Relaxed surfaces of IrRu2CuPt2O12 (Cmmm)

Miller indices refer to the conventional cell with roughly a = 6.3 Å, b = 6.4 Å, c = 9.4 Å. A slab's termination, or an adsorbate's site, needn't be the most stable one. Unless it was free, the lattice is the bulk crystal's, which may come from another functional.

A (010) slab (4 Cu, 4 Ir, 48 O, 8 Pt and 8 Ru atoms), relaxed in r2SCAN:
72
Lattice="6.33 0 0 0 9.3814 0 0 0 26.4433" pbc="T T F"
O 3.165 4.691 7.12
O 3.165 1.558 7.264
O 3.165 7.824 7.264
O 1.208 3.173 8.173
O 5.122 3.173 8.173
O 1.208 6.209 8.173
O 5.122 6.209 8.173
Ru 3.165 3.166 8.278
Ru 3.165 6.216 8.278
O 1.229 0 8.424
Ir 3.165 0 8.435
O 5.101 0 8.424
Pt 0 1.626 8.417
Cu 0 4.691 8.437
Pt 0 7.756 8.417
O 3.165 1.62 9.608
O 3.165 4.691 9.57
O 3.165 7.761 9.608
O 0 4.691 10.427
O 0 1.592 10.486
O 0 7.789 10.486
O 1.931 0 11.611
O 4.399 0 11.611
Pt 3.165 1.599 11.591
O 1.92 3.141 11.586
O 4.41 3.141 11.586
Ru 0 3.181 11.646
Cu 3.165 4.691 11.565
Ru 0 6.2 11.646
O 1.92 6.24 11.586
O 4.41 6.24 11.586
Pt 3.165 7.783 11.591
Ir 0 0 11.668
O 0 1.585 12.878
O 0 4.691 12.915
O 0 7.796 12.878
O 3.165 4.691 13.529
O 3.165 1.585 13.565
O 3.165 7.796 13.565
O 1.234 0 14.832
Ir 3.165 0 14.775
O 5.096 0 14.832
Ru 3.165 3.181 14.797
Ru 3.165 6.2 14.797
Pt 0 1.599 14.852
O 1.245 3.141 14.858
O 5.084 3.141 14.858
Cu 0 4.691 14.878
O 1.245 6.241 14.858
O 5.084 6.241 14.858
Pt 0 7.783 14.852
O 3.165 1.592 15.957
O 3.165 4.691 16.016
O 3.165 7.79 15.957
O 0 1.62 16.835
O 0 7.761 16.835
O 0 4.691 16.874
Ir 0 0 18.008
O 1.936 0 18.019
O 4.394 0 18.019
Pt 3.165 1.626 18.026
Cu 3.165 4.691 18.006
Pt 3.165 7.755 18.026
Ru 0 3.165 18.165
Ru 0 6.216 18.165
O 1.957 3.173 18.27
O 4.373 3.173 18.27
O 1.957 6.209 18.27
O 4.373 6.209 18.27
O 0 1.558 19.179
O 0 7.824 19.179
O 0 4.691 19.323

A (010) slab with H2O added as an adsorbate (4 Cu, 2 H, 4 Ir, 49 O, 8 Pt and 8 Ru atoms, net moment 0.3 μB), relaxed in r2SCAN with the first 36 atoms held:
75
Lattice="6.33 0 0 0 9.3814 0 0 0 26.4433" pbc="T T F"
O 3.165 4.691 5.87
O 3.165 1.558 6.014
O 3.165 7.824 6.014
O 1.208 3.173 6.923
O 5.122 3.173 6.923
O 1.208 6.209 6.923
O 5.122 6.209 6.923
Ru 3.165 3.166 7.028
Ru 3.165 6.216 7.028
O 1.229 0 7.174
Ir 3.165 0 7.185
O 5.101 0 7.174
Pt 0 1.626 7.167
Cu 0 4.691 7.187
Pt 0 7.756 7.167
O 3.165 4.691 8.32
O 3.165 1.62 8.358
O 3.165 7.761 8.358
O 0 1.592 9.236
O 0 4.691 9.177
O 0 7.789 9.236
Pt 3.165 1.599 10.341
O 1.92 3.141 10.336
O 4.41 3.141 10.336
Cu 3.165 4.691 10.315
O 1.92 6.24 10.336
O 4.41 6.24 10.336
Pt 3.165 7.783 10.341
Ir 0 0 10.418
O 1.931 0 10.361
O 4.399 0 10.361
Ru 0 3.181 10.396
Ru 0 6.2 10.396
O 0 1.585 11.628
O 0 7.796 11.628
O 0 4.691 11.665
O 3.198 1.574 12.321
O 3.188 4.691 12.301
O 3.191 7.803 12.322
Ru 3.188 3.171 13.55
Ru 3.182 6.223 13.519
Ir 3.184 9.371 13.546
O 1.253 0 13.554
O 5.117 0 13.62
Pt 0.026 1.601 13.602
O 1.269 3.14 13.569
O 5.105 3.14 13.645
Cu 0.026 4.697 13.62
O 1.273 6.25 13.58
O 5.088 6.254 13.644
Pt 0.023 7.791 13.61
O 3.151 1.587 14.718
O 3.154 4.676 14.73
O 3.134 7.802 14.768
O 0.093 1.646 15.577
O 0.084 4.692 15.595
O 0.086 7.804 15.602
O 4.449 0.056 16.673
Cu 3.204 4.73 16.723
O 1.984 0.04 16.848
Ir 0.049 0.059 16.767
Pt 3.206 1.667 16.769
Ru 0.055 6.204 16.787
O 4.453 6.24 16.802
Pt 3.232 7.824 16.792
Ru 0.046 3.193 16.937
O 4.417 3.216 16.958
O 1.987 6.254 17.01
O 2.006 3.208 17.065
O 0.009 1.6 17.952
O 0.021 4.669 18.063
O 6.29 7.862 18.069
H 5.437 7.88 18.561
O 3.529 7.955 18.731
H 2.998 7.264 19.146

A (010) slab with NH3 added as an adsorbate (4 Cu, 3 H, 4 Ir, 1 N, 48 O, 8 Pt and 8 Ru atoms, net moment 0.3 μB), relaxed in r2SCAN with the first 36 atoms held:
76
Lattice="6.33 0 0 0 9.3814 0 0 0 26.4433" pbc="T T F"
O 3.165 4.691 5.87
O 3.165 1.558 6.014
O 3.165 7.824 6.014
O 1.208 3.173 6.923
O 5.122 3.173 6.923
O 1.208 6.209 6.923
O 5.122 6.209 6.923
Ru 3.165 3.166 7.028
Ru 3.165 6.216 7.028
O 1.229 0 7.174
Ir 3.165 0 7.185
O 5.101 0 7.174
Pt 0 1.626 7.167
Cu 0 4.691 7.187
Pt 0 7.756 7.167
O 3.165 4.691 8.32
O 3.165 1.62 8.358
O 3.165 7.761 8.358
O 0 1.592 9.236
O 0 4.691 9.177
O 0 7.789 9.236
Pt 3.165 1.599 10.341
O 1.92 3.141 10.336
O 4.41 3.141 10.336
Cu 3.165 4.691 10.315
O 1.92 6.24 10.336
O 4.41 6.24 10.336
Pt 3.165 7.783 10.341
Ir 0 0 10.418
O 1.931 0 10.361
O 4.399 0 10.361
Ru 0 3.181 10.396
Ru 0 6.2 10.396
O 0 1.585 11.628
O 0 7.796 11.628
O 0 4.691 11.665
O 3.144 1.58 12.323
O 3.148 4.686 12.291
O 3.137 7.81 12.315
Ir 3.15 0.003 13.543
Ru 3.152 3.163 13.509
Ru 3.149 6.217 13.549
O 5.07 6.239 13.548
Pt 6.312 1.588 13.601
O 1.245 3.125 13.639
O 5.059 3.127 13.59
Cu 6.312 4.682 13.615
O 1.23 6.241 13.619
Pt 6.311 7.775 13.6
O 1.219 9.378 13.617
O 5.081 9.377 13.562
O 3.173 4.725 14.718
O 3.19 7.786 14.708
O 3.187 1.577 14.773
O 6.261 1.584 15.583
O 6.256 4.676 15.604
O 6.265 7.721 15.586
Cu 3.134 4.668 16.709
O 1.895 9.32 16.694
Pt 3.118 1.56 16.76
O 1.91 3.152 16.831
Pt 3.128 7.698 16.794
O 4.354 9.328 16.829
Ir 6.291 9.342 16.758
Ru 6.289 3.137 16.877
Ru 6.292 6.179 16.913
O 4.331 3.144 16.986
O 1.916 6.155 17.002
O 4.336 6.16 17.079
O 6.316 7.785 17.946
O 0.019 1.542 17.961
O 6.313 4.635 18.068
N 2.951 1.545 18.804
H 1.948 1.549 19.004
H 3.4 0.725 19.201
H 3.398 2.386 19.159
